Relaxed structures: Pnma HfSi(210) on Fd-3m C(100)

1 cell of HfSi(210) on 8 of C(100), with [001] along [011]; the film is strained by −1.1% and −3.5% in the plane and +1.2% along its normal. The learned potential PET-MAD placed the film on the substrate, for up to three pairs of terminations. DFT then relaxed up to 6 Å on each side of the interface, with the rest of the substrate held and the rest of the film rigid, and the same atoms of each slab alone.

The interface (128 C, 16 H, 20 Hf and 20 Si atoms), relaxed in r2SCAN+rVV10:
184
Lattice="5.0329 0 0 0 10.0658 0 0 0 40.32" pbc="T T F"
H 2.271 1.26 6.578
H 4.787 1.26 6.578
H 2.271 3.776 6.578
H 4.787 3.776 6.578
H 2.271 6.293 6.578
H 4.787 6.293 6.578
H 2.271 8.809 6.578
H 4.787 8.809 6.578
H 1.155 1.256 7.343
H 3.671 1.256 7.343
H 1.155 3.772 7.343
H 3.671 3.772 7.343
H 1.155 6.288 7.343
H 3.671 6.288 7.343
H 1.155 8.805 7.343
H 3.671 8.805 7.343
C 0.148 1.259 7.596
C 2.665 1.259 7.596
C 0.148 3.776 7.596
C 2.665 3.776 7.596
C 0.148 6.292 7.596
C 2.665 6.292 7.596
C 0.148 8.808 7.596
C 2.665 8.808 7.596
C 2.511 0.001 8.43
C 5.028 0.001 8.43
C 2.511 2.517 8.43
C 5.028 2.517 8.43
C 2.511 5.034 8.43
C 5.028 5.034 8.43
C 2.511 7.55 8.43
C 5.028 7.55 8.43
C 1.256 0 9.329
C 3.773 0 9.329
C 1.256 2.517 9.329
C 3.773 2.517 9.329
C 1.256 5.033 9.329
C 3.773 5.033 9.329
C 1.256 7.55 9.329
C 3.773 7.55 9.329
C 1.259 1.258 10.213
C 3.775 1.258 10.213
C 1.259 3.775 10.213
C 3.775 3.775 10.213
C 1.259 6.291 10.213
C 3.775 6.291 10.213
C 1.259 8.807 10.213
C 3.775 8.807 10.213
C 0 1.258 11.101
C 2.516 1.258 11.101
C 0 3.774 11.101
C 2.516 3.774 11.101
C 0 6.291 11.101
C 2.516 6.291 11.101
C 0 8.807 11.101
C 2.516 8.807 11.101
C 0 0 11.986
C 2.517 0 11.986
C 0 2.517 11.986
C 2.517 2.517 11.986
C 0 5.033 11.986
C 2.517 5.033 11.986
C 0 7.549 11.986
C 2.517 7.549 11.986
C 1.258 0 12.876
C 3.775 0 12.876
C 1.258 2.517 12.876
C 3.775 2.517 12.876
C 1.258 5.033 12.876
C 3.775 5.033 12.876
C 1.258 7.549 12.876
C 3.775 7.549 12.876
C 1.258 1.258 13.766
C 3.775 1.258 13.766
C 1.258 3.775 13.766
C 3.775 3.775 13.766
C 1.258 6.291 13.766
C 3.775 6.291 13.766
C 1.258 8.808 13.766
C 3.775 8.808 13.766
C 0 1.258 14.656
C 2.517 1.258 14.656
C 0 3.775 14.656
C 2.517 3.775 14.656
C 0 6.291 14.656
C 2.517 6.291 14.656
C 0 8.808 14.656
C 2.517 8.808 14.656
C 0 0 15.545
C 2.517 0 15.545
C 0 2.517 15.545
C 2.517 2.517 15.545
C 0 5.033 15.545
C 2.517 5.033 15.545
C 0 7.549 15.545
C 2.517 7.549 15.545
C 1.258 0 16.435
C 3.775 0 16.435
C 1.258 2.517 16.435
C 3.775 2.517 16.435
C 1.258 5.033 16.435
C 3.775 5.033 16.435
C 1.258 7.549 16.435
C 3.775 7.549 16.435
C 1.251 1.261 17.325
C 3.785 1.262 17.325
C 1.255 3.772 17.327
C 3.789 3.77 17.323
C 1.249 6.295 17.323
C 3.787 6.295 17.323
C 1.246 8.803 17.323
C 3.775 8.805 17.326
C 2.518 1.264 18.169
C 2.529 3.773 18.168
C 2.518 6.294 18.163
C 2.504 8.802 18.169
C 0.002 1.258 18.268
C 0.007 3.774 18.268
C 0.001 6.297 18.265
C 5.025 8.803 18.263
C 2.498 0.001 19
C 2.534 2.518 19.03
C 2.533 5.036 19.003
C 2.5 7.546 19.029
C 0.015 2.516 19.204
C 0.014 5.038 19.181
C 5.019 7.55 19.206
C 5.019 10.062 19.181
C 1.323 0.007 19.992
C 1.374 2.519 20.032
C 3.713 2.519 20.03
C 1.37 5.021 19.977
C 3.71 5.038 19.993
C 1.322 7.555 20.03
C 3.657 7.551 20.032
C 3.661 10.056 19.974
C 3.367 1.225 20.81
C 1.738 3.805 20.839
C 3.404 3.8 20.828
C 1.663 6.26 20.81
C 1.627 8.835 20.829
C 3.294 8.84 20.837
C 1.696 1.253 20.856
C 3.334 6.285 20.855
Si 4.316 0.769 22.461
Si 0.715 5.802 22.461
Hf 0.607 3.074 22.683
Hf 4.424 8.107 22.682
Hf 3.233 5.003 22.875
Hf 1.798 10.037 22.875
Si 3.026 2.411 23.518
Si 2.005 7.444 23.517
Si 4.481 3.463 25.072
Si 0.55 8.495 25.071
Hf 4.404 0.795 25.234
Hf 0.628 5.828 25.233
Si 1.945 0.194 25.878
Hf 1.865 2.853 25.851
Si 3.086 5.227 25.877
Hf 3.166 7.886 25.85
Si 0.545 1.162 27.644
Si 4.486 6.195 27.644
Hf 4.418 3.547 27.801
Hf 0.615 8.577 27.8
Hf 3.131 0.521 28.349
Hf 1.9 5.552 28.349
Si 1.97 2.902 28.503
Si 3.062 7.935 28.503
Si 0.551 3.844 30.169
Si 4.481 8.877 30.17
Hf 0.635 1.193 30.367
Hf 4.395 6.227 30.364
Hf 3.142 3.198 30.924
Hf 1.889 8.231 30.924
Si 3.107 0.544 31.039
Si 1.925 5.577 31.04
Hf 0.616 3.843 32.819
Hf 4.419 8.878 32.819
Si 4.432 1.488 32.933
Si 0.599 6.519 32.928
Hf 1.874 0.816 33.347
Hf 3.156 5.848 33.346
Si 3.059 3.243 33.77
Si 1.977 8.278 33.767

The strained slab of Pnma HfSi(210) alone (20 Hf and 20 Si atoms), relaxed in r2SCAN+rVV10:
40
Lattice="5.0329 0 0 0 10.0658 0 0 0 25.6" pbc="T T F"
Si 4.507 0.755 7.098
Si 0.519 5.788 7.098
Hf 0.636 3.188 7.521
Hf 4.39 8.221 7.521
Si 3.109 2.518 7.909
Si 1.917 7.551 7.909
Hf 1.904 0.15 8.045
Hf 3.123 5.182 8.045
Si 4.433 3.486 9.814
Si 0.593 8.519 9.814
Hf 4.408 0.836 9.95
Hf 0.618 5.869 9.95
Hf 1.877 2.854 10.501
Hf 3.149 7.887 10.501
Si 1.969 0.2 10.696
Si 3.058 5.234 10.696
Si 0.542 1.171 12.37
Si 4.483 6.205 12.37
Hf 4.415 3.557 12.527
Hf 0.612 8.586 12.526
Hf 3.129 0.531 13.075
Hf 1.897 5.561 13.075
Si 1.967 2.911 13.229
Si 3.06 7.945 13.229
Si 0.548 3.854 14.895
Si 4.478 8.887 14.896
Hf 0.633 1.203 15.093
Hf 4.393 6.237 15.09
Hf 3.139 3.208 15.65
Hf 1.887 8.24 15.65
Si 3.104 0.553 15.765
Si 1.923 5.586 15.765
Hf 0.613 3.852 17.545
Hf 4.417 8.888 17.545
Si 4.429 1.497 17.659
Si 0.596 6.529 17.654
Hf 1.871 0.825 18.073
Hf 3.154 5.857 18.072
Si 3.056 3.253 18.496
Si 1.975 8.287 18.493
